Relaxed surfaces of NiAg6Au17 (Immm)

Miller indices refer to the conventional cell with roughly a = 5.8 Å, b = 17.5 Å, c = 8.1 Å. A slab's termination, or an adsorbate's site, needn't be the most stable one. Unless it was free, the lattice is the bulk crystal's, which may come from another functional.

A (101) slab (12 Ag, 34 Au and 2 Ni atoms), relaxed in RPBE with the first 24 atoms held:
48
Lattice="10.1815 0 0 -5.0908 8.8965 0 0 0 21.6977" pbc="T T F"
Ag 1.667 0 5.902
Au 9.227 1.45 5.926
Ag 6.744 2.938 5.868
Au -0.889 4.431 5.941
Au 4.201 4.466 5.941
Ag 1.653 5.958 5.868
Au 4.136 7.447 5.926
Au 4.291 1.44 5.951
Au 1.652 2.938 5.963
Au 6.743 5.958 5.963
Au -0.8 7.457 5.951
Ni 6.759 0 6.179
Au 7.518 1.449 8.32
Au 2.428 7.448 8.32
Ag 5.007 0 8.374
Au 10.098 0 8.374
Au 2.496 1.449 8.429
Ag -0.084 2.937 8.374
Au 5.007 2.985 8.374
Au 2.462 4.448 8.374
Au 7.552 4.448 8.374
Au -0.084 5.912 8.374
Ag 5.007 5.959 8.374
Au -2.595 7.448 8.429
Ni 3.253 0 10.751
Ag 8.358 0 10.768
Au 0.789 1.441 10.79
Au 5.75 1.456 10.761
Au 8.341 2.933 10.75
Ag 3.26 2.95 10.779
Au 5.807 4.443 10.771
Au 0.717 4.453 10.771
Ag -1.831 5.946 10.779
Au 3.25 5.963 10.75
Au 0.659 7.44 10.761
Au 5.88 7.455 10.79
Au 4.031 1.443 13.113
Au -1.06 7.453 13.113
Au 6.65 0 13.192
Au 9.168 1.483 13.206
Au 1.528 2.988 13.208
Au 4.065 4.441 13.201
Au -1.026 4.455 13.201
Au 6.618 5.909 13.208
Au 4.077 7.413 13.206
Ag 1.532 0 13.25
Ag 6.608 2.953 13.254
Ag 1.517 5.943 13.254

A (101) slab with CO2H added as an adsorbate (12 Ag, 34 Au, 1 C, 1 H, 2 Ni and 2 O atoms), relaxed in RPBE with the first 24 atoms held:
52
Lattice="10.1815 0 0 -5.0908 8.8965 0 0 0 21.6977" pbc="T T F"
Ag 1.556 0 5.945
Ag 6.631 2.953 5.935
Ag 1.54 5.944 5.935
Au 6.671 0 5.988
Au 9.191 1.48 5.969
Au 1.551 2.987 5.977
Au 4.088 4.436 5.981
Au -1.003 4.46 5.981
Au 6.641 5.91 5.977
Au 4.101 7.417 5.969
Au 4.055 1.445 6.069
Au -1.036 7.451 6.069
Ni 3.282 0 8.414
Ag 8.373 0 8.414
Au 0.8 1.449 8.399
Au 5.765 1.449 8.429
Ag 3.282 2.943 8.414
Au 8.373 2.934 8.414
Au 0.737 4.448 8.414
Au 5.828 4.448 8.414
Ag -1.808 5.954 8.414
Au 3.282 5.963 8.414
Au 0.674 7.448 8.429
Au 5.89 7.448 8.399
Au 2.517 1.441 10.749
Au -2.584 7.451 10.738
Au 10.115 0.002 10.802
Ag -0.06 2.939 10.809
Au 5.029 2.971 10.818
Au 7.571 4.427 10.81
Au 2.479 4.47 10.826
Au -0.052 5.913 10.828
Ag 5.027 5.946 10.802
Ag -0.069 8.89 10.814
Au 7.532 1.449 10.864
Au 2.435 7.44 10.893
Ni 6.857 0.04 13.183
Au 4.274 1.434 13.213
Au 9.291 1.457 13.241
Au 1.678 2.941 13.222
Au -0.878 4.409 13.238
Au 4.224 4.451 13.24
Au 6.761 5.921 13.226
Au -0.889 7.424 13.176
Au 4.243 7.42 13.209
Ag 1.684 0.005 13.288
Ag 6.759 2.93 13.315
Ag 1.663 5.934 13.344
C 1.695 8.657 15.048
O 1.647 7.529 15.548
O 6.81 0.867 15.859
H 6.781 0.532 16.784

A (101) slab with CO2H added as an adsorbate (12 Ag, 34 Au, 1 C, 1 H, 2 Ni and 2 O atoms), relaxed in RPBE with the first 24 atoms held:
52
Lattice="10.1815 0 0 -5.0908 8.8965 0 0 0 21.6977" pbc="T T F"
Ag 1.667 0 5.902
Au 9.227 1.45 5.926
Ag 6.744 2.938 5.868
Au -0.889 4.431 5.941
Au 4.201 4.466 5.941
Ag 1.653 5.958 5.868
Au 4.136 7.447 5.926
Au 4.291 1.44 5.951
Au 1.652 2.938 5.963
Au 6.743 5.958 5.963
Au -0.8 7.457 5.951
Ni 6.759 0 6.179
Au 7.518 1.449 8.32
Au 2.428 7.448 8.32
Ag 5.007 0 8.374
Au 10.098 0 8.374
Au 2.496 1.449 8.429
Ag -0.084 2.937 8.374
Au 5.007 2.985 8.374
Au 2.462 4.448 8.374
Au 7.552 4.448 8.374
Au -0.084 5.912 8.374
Ag 5.007 5.959 8.374
Au -2.595 7.448 8.429
Au 8.334 2.927 10.742
Au 3.249 5.971 10.748
Ni 3.269 0.001 10.759
Ag 8.343 0.001 10.786
Au 0.794 1.444 10.778
Au 5.772 1.422 10.818
Ag 3.268 2.949 10.766
Au 5.801 4.436 10.767
Au 0.712 4.458 10.769
Ag -1.827 5.942 10.76
Au 0.679 7.464 10.812
Au 5.881 7.457 10.785
Au 3.968 1.46 13.107
Au -1.147 7.443 13.084
Au 9.199 1.522 13.169
Au 1.519 3.005 13.21
Ag 6.601 2.975 13.243
Au 4.055 4.436 13.196
Au -1.041 4.469 13.192
Ag 1.512 5.925 13.233
Au 6.594 5.897 13.206
Au 4.09 7.401 13.174
Ag 1.492 0.008 13.26
Au 6.576 0.011 13.376
H 8.252 0.798 15.457
C 1.495 8.778 15.506
O 7.641 0.445 16.141
O 0.601 8.237 16.103

A (101) slab with CO2H added as an adsorbate (12 Ag, 34 Au, 1 C, 1 H, 2 Ni and 2 O atoms), relaxed in RPBE with the first 24 atoms held:
52
Lattice="10.1815 0 0 -5.0908 8.8965 0 0 0 21.6977" pbc="T T F"
Ag 1.556 0 5.945
Ag 6.631 2.953 5.935
Ag 1.54 5.944 5.935
Au 6.671 0 5.988
Au 9.191 1.48 5.969
Au 1.551 2.987 5.977
Au 4.088 4.436 5.981
Au -1.003 4.46 5.981
Au 6.641 5.91 5.977
Au 4.101 7.417 5.969
Au 4.055 1.445 6.069
Au -1.036 7.451 6.069
Ni 3.282 0 8.414
Ag 8.373 0 8.414
Au 0.8 1.449 8.399
Au 5.765 1.449 8.429
Ag 3.282 2.943 8.414
Au 8.373 2.934 8.414
Au 0.737 4.448 8.414
Au 5.828 4.448 8.414
Ag -1.808 5.954 8.414
Au 3.282 5.963 8.414
Au 0.674 7.448 8.429
Au 5.89 7.448 8.399
Au 2.507 1.431 10.733
Ag -0.063 2.935 10.792
Au 5.032 2.983 10.802
Au 7.57 4.425 10.802
Au 2.476 4.455 10.802
Au -0.066 5.921 10.833
Ag 5.025 5.948 10.795
Au -2.557 7.445 10.784
Ag -0.067 8.894 10.837
Au 5.029 8.885 10.8
Au 7.523 1.437 10.886
Au 2.438 7.443 10.873
Ni 1.758 8.88 13.136
Au 4.196 1.517 13.156
Au 9.299 1.453 13.22
Au 1.648 2.953 13.222
Au -0.897 4.379 13.218
Au 4.211 4.468 13.247
Au 6.742 5.908 13.211
Au -0.854 7.417 13.211
Au 4.213 7.411 13.218
Ag 6.737 2.927 13.297
Ag 1.675 5.912 13.264
Ag -3.425 8.894 13.274
O 1.606 8.856 15.065
O -0.305 7.661 15.528
C 0.721 8.324 15.825
H 0.915 8.483 16.908

A (101) slab with CO2H added as an adsorbate (12 Ag, 34 Au, 1 C, 1 H, 2 Ni and 2 O atoms), relaxed in RPBE with the first 24 atoms held:
52
Lattice="10.1815 0 0 -5.0908 8.8965 0 0 0 21.6977" pbc="T T F"
Ag 1.556 0 5.945
Ag 6.631 2.953 5.935
Ag 1.54 5.944 5.935
Au 6.671 0 5.988
Au 9.191 1.48 5.969
Au 1.551 2.987 5.977
Au 4.088 4.436 5.981
Au -1.003 4.46 5.981
Au 6.641 5.91 5.977
Au 4.101 7.417 5.969
Au 4.055 1.445 6.069
Au -1.036 7.451 6.069
Ni 3.282 0 8.414
Ag 8.373 0 8.414
Au 0.8 1.449 8.399
Au 5.765 1.449 8.429
Ag 3.282 2.943 8.414
Au 8.373 2.934 8.414
Au 0.737 4.448 8.414
Au 5.828 4.448 8.414
Ag -1.808 5.954 8.414
Au 3.282 5.963 8.414
Au 0.674 7.448 8.429
Au 5.89 7.448 8.399
Au 2.522 1.446 10.738
Au -2.57 7.458 10.733
Ag 5.037 0.002 10.829
Au 10.127 0.008 10.797
Ag -0.051 2.95 10.797
Au 5.034 2.978 10.808
Au 7.579 4.434 10.8
Au 2.48 4.493 10.846
Au -0.044 5.92 10.835
Ag 5.037 5.951 10.796
Au 7.535 1.445 10.887
Au 2.443 7.443 10.903
Ni 6.911 0.021 13.153
Au -0.848 1.483 13.222
Au 4.252 1.471 13.193
Au 1.686 2.95 13.21
Au -0.88 4.412 13.222
Au 4.254 4.457 13.228
Au 6.779 5.932 13.222
Au -0.885 7.443 13.171
Au 4.273 7.429 13.196
Ag 1.699 0.011 13.293
Ag 6.768 2.945 13.298
Ag 1.679 5.959 13.368
O 1.731 8.887 15.079
O 1.636 6.655 15.615
C 1.664 7.881 15.876
H 1.623 8.176 16.946
